Relaxed crystal structures

CeCrF6 (R-3), relaxed in r2SCAN+U:
{"group": "R-3", "cell": {"a": 6.883, "c": 6.771}, "sites": [["Ce", "3a", 0, 0, 0], ["Cr", "3b", 0, 0, 0.5], ["F", "18f", -0.0685, 0.17, 0.3206]]}

LaCrF6 (R-3), relaxed in PBEsol:
{"group": "R-3", "cell": {"a": 6.906, "c": 6.747}, "sites": [["La", "3a", 0, 0, 0], ["Cr", "3b", 0, 0, 0.5], ["F", "18f", -0.0719, 0.1661, 0.3212]]}

ZnCrF6 (R-3), relaxed in PBEsol:
{"group": "R-3", "cell": {"a": 5.025, "c": 13.299}, "sites": [["Zn", "3a", 0, 0, 0], ["Cr", "3b", 0, 0, 0.5], ["F", "18f", 0.0196, 0.3908, 0.246]]}
